Relaxed structures: P-3m1 Ta2C(01-11) on P63/mmc MnAs(10-10)

5 cells of Ta2C(01-11) on 4 of MnAs(10-10), with [5-4-13] along [2-42-3]; the film is strained by +1.2% and −3.7% in the plane and +0.7% along its normal. The learned potential PET-MAD placed the film on the substrate, for up to three pairs of terminations. DFT then relaxed up to 6 Å on each side of the interface, with the rest of the substrate held and the rest of the film rigid, and the same atoms of each slab alone.

The interface (32 As, 25 C, 32 Mn and 50 Ta atoms), relaxed in r2SCAN+rVV10:
139
Lattice="7.472 5.6858 0 -7.472 5.6858 0 0 0 38.4" pbc="T T F"
As 0 1.421 7.516
As -3.736 7.107 7.516
As 0 7.107 7.516
As 3.736 7.107 7.516
Mn -1.868 2.843 8.594
Mn 1.868 2.843 8.594
Mn -5.604 5.686 8.594
Mn -1.868 5.686 8.594
Mn 1.868 5.686 8.594
Mn 5.604 5.686 8.594
Mn -1.868 8.529 8.594
Mn 1.868 8.529 8.594
As -3.736 4.264 9.672
As 0 4.264 9.672
As 3.736 4.264 9.672
As 0 9.95 9.672
As -1.868 1.421 10.751
As 1.868 1.421 10.751
As -1.868 7.107 10.751
As 1.868 7.107 10.751
Mn 0 0 11.829
Mn -3.736 2.843 11.829
Mn 0 2.843 11.829
Mn 3.736 2.843 11.829
Mn -3.736 5.686 11.829
Mn 0 5.686 11.829
Mn 3.736 5.686 11.829
Mn 0 8.529 11.829
As -5.604 4.264 12.908
As -1.868 4.264 12.908
As 1.868 4.264 12.908
As 5.604 4.264 12.908
As 0 1.421 13.986
As -3.736 7.107 13.986
As 0 7.107 13.986
As 3.736 7.107 13.986
Mn -5.579 5.667 15.039
Mn -1.887 5.689 15.039
Mn 1.887 5.692 15.038
Mn 5.589 5.674 15.042
Mn -1.871 2.842 15.067
Mn 1.875 2.843 15.066
Mn -1.885 8.521 15.08
Mn 1.891 8.517 15.08
As 0.003 4.369 16.049
As 0.006 9.954 16.047
As -3.728 4.3 16.133
As 3.736 4.317 16.129
As -5.478 7.013 17.169
As -1.747 7.023 17.246
As 5.493 7.019 17.184
As 1.779 7.026 17.259
Mn 0.018 2.735 17.795
Mn 0.006 0.074 18.105
Mn -3.577 8.542 18.12
Mn 0.015 8.598 18.185
Mn 3.585 8.561 18.175
Mn -3.304 5.927 18.921
Mn 0.026 5.875 18.881
Mn 3.364 5.912 18.913
As 1.769 3.781 19.148
As -1.726 3.791 19.151
As -5.638 4.417 19.155
As 5.653 4.378 19.159
Ta 0.037 2.375 20.819
Ta 1.543 8.033 20.847
Ta -1.457 8.032 20.86
Ta -2.963 2.364 20.986
Ta 3.041 2.362 20.971
C -2.956 6.54 21.072
C 0.042 6.53 21.055
C 3.039 6.535 21.063
C 6.017 6.617 21.149
C -5.936 6.619 21.155
Ta 0.04 10.761 21.228
Ta -4.472 5.065 21.389
Ta -1.466 5.07 21.381
Ta 1.551 5.07 21.376
Ta 4.555 5.072 21.398
Ta -1.436 1.115 23.338
Ta -5.952 6.802 23.335
Ta -2.948 6.793 23.335
Ta 0.044 6.801 23.316
Ta 3.03 6.793 23.337
C 0.044 10.907 23.45
C -4.447 5.238 23.518
C -1.451 5.234 23.513
C 1.538 5.232 23.511
C 4.534 5.238 23.523
Ta -1.442 9.338 23.649
Ta 1.532 9.338 23.645
Ta -2.946 3.662 23.691
Ta 0.044 3.651 23.67
Ta 3.035 3.659 23.688
Ta -4.437 5.455 25.668
Ta -1.449 5.455 25.668
Ta 1.54 5.455 25.668
Ta 4.529 5.455 25.668
Ta 0.046 11.141 25.668
C -2.944 3.891 25.859
C 0.045 3.891 25.859
C 3.034 3.891 25.859
C -1.449 9.577 25.859
C 1.54 9.577 25.859
Ta -1.45 2.329 26.052
Ta 1.539 2.329 26.052
Ta -2.944 8.014 26.052
Ta 0.045 8.014 26.052
Ta 3.034 8.014 26.052
Ta -2.943 4.133 28.065
Ta 0.046 4.133 28.065
Ta 3.035 4.133 28.065
Ta -1.449 9.819 28.065
Ta 1.54 9.819 28.065
C -1.448 2.579 28.249
C 1.541 2.579 28.249
C -2.942 8.265 28.249
C 0.046 8.265 28.249
C 3.035 8.265 28.249
Ta 0.047 1.03 28.362
Ta -4.436 6.716 28.362
Ta -1.448 6.716 28.362
Ta 1.541 6.716 28.362
Ta 4.53 6.716 28.362
Ta -1.449 2.705 30.38
Ta 1.54 2.705 30.38
Ta -2.943 8.391 30.38
Ta 0.046 8.391 30.38
Ta 3.035 8.391 30.38
Ta -5.929 5.404 30.639
Ta -2.94 5.404 30.639
Ta 0.049 5.404 30.639
Ta 3.038 5.404 30.639
Ta 6.027 5.404 30.639
C 0.049 1.195 30.682
C -4.434 6.881 30.682
C -1.446 6.881 30.682
C 1.543 6.881 30.682
C 4.532 6.881 30.682

The strained slab of P-3m1 Ta2C(01-11) alone (25 C and 50 Ta atoms), relaxed in r2SCAN+rVV10:
75
Lattice="7.472 5.6858 0 -7.472 5.6858 0 0 0 23.04" pbc="T T F"
C -1.118 1.033 6.652
Ta -2.612 2.547 6.727
Ta 0.377 2.547 6.727
C -5.601 6.719 6.652
C -2.612 6.719 6.652
C 0.377 6.719 6.652
C 3.366 6.719 6.652
Ta -4.106 8.233 6.727
Ta -1.117 8.233 6.727
Ta 1.871 8.233 6.727
Ta -4.106 5.228 7.003
Ta -1.118 5.228 7.003
Ta 1.871 5.228 7.003
Ta 4.86 5.228 7.003
Ta 0.377 10.914 7.003
Ta -1.118 1.238 8.991
Ta -5.601 6.924 8.991
Ta -2.612 6.924 8.99
Ta 0.377 6.924 8.991
Ta 3.365 6.924 8.991
C -4.107 5.374 9.153
C -1.118 5.374 9.153
C 1.871 5.374 9.153
C 4.86 5.374 9.153
C 0.377 11.059 9.153
Ta -2.612 3.815 9.338
Ta 0.377 3.815 9.338
Ta 3.365 3.815 9.338
Ta -1.118 9.501 9.338
Ta 1.871 9.501 9.338
Ta -7.095 5.609 11.329
Ta -4.106 5.609 11.329
Ta -1.117 5.609 11.329
Ta 1.871 5.609 11.329
Ta 4.86 5.609 11.329
C -2.612 4.045 11.52
C 0.376 4.045 11.52
C 3.365 4.045 11.52
C -1.118 9.731 11.52
C 1.871 9.731 11.52
Ta -1.119 2.483 11.713
Ta 1.87 2.483 11.713
Ta -2.613 8.168 11.713
Ta 0.376 8.168 11.713
Ta 3.365 8.168 11.713
Ta -5.601 4.287 13.726
Ta -2.612 4.288 13.726
Ta 0.377 4.287 13.726
Ta 3.366 4.287 13.726
Ta -1.117 9.973 13.726
C -1.117 2.733 13.909
C 1.872 2.733 13.909
C -2.611 8.419 13.909
C 0.378 8.419 13.909
C 3.366 8.419 13.909
Ta 0.378 1.184 14.023
Ta -4.105 6.87 14.023
Ta -1.117 6.87 14.023
Ta 1.872 6.87 14.023
Ta 4.861 6.87 14.023
Ta -1.117 2.859 16.041
Ta 1.871 2.859 16.041
Ta -2.612 8.545 16.041
Ta 0.377 8.545 16.041
Ta 3.366 8.545 16.041
C 0.38 1.349 16.343
Ta -5.598 5.558 16.3
Ta -2.609 5.558 16.3
Ta 0.38 5.558 16.3
Ta 3.369 5.558 16.3
Ta 6.358 5.558 16.3
C -4.103 7.035 16.343
C -1.115 7.035 16.343
C 1.874 7.035 16.343
C 4.863 7.035 16.343
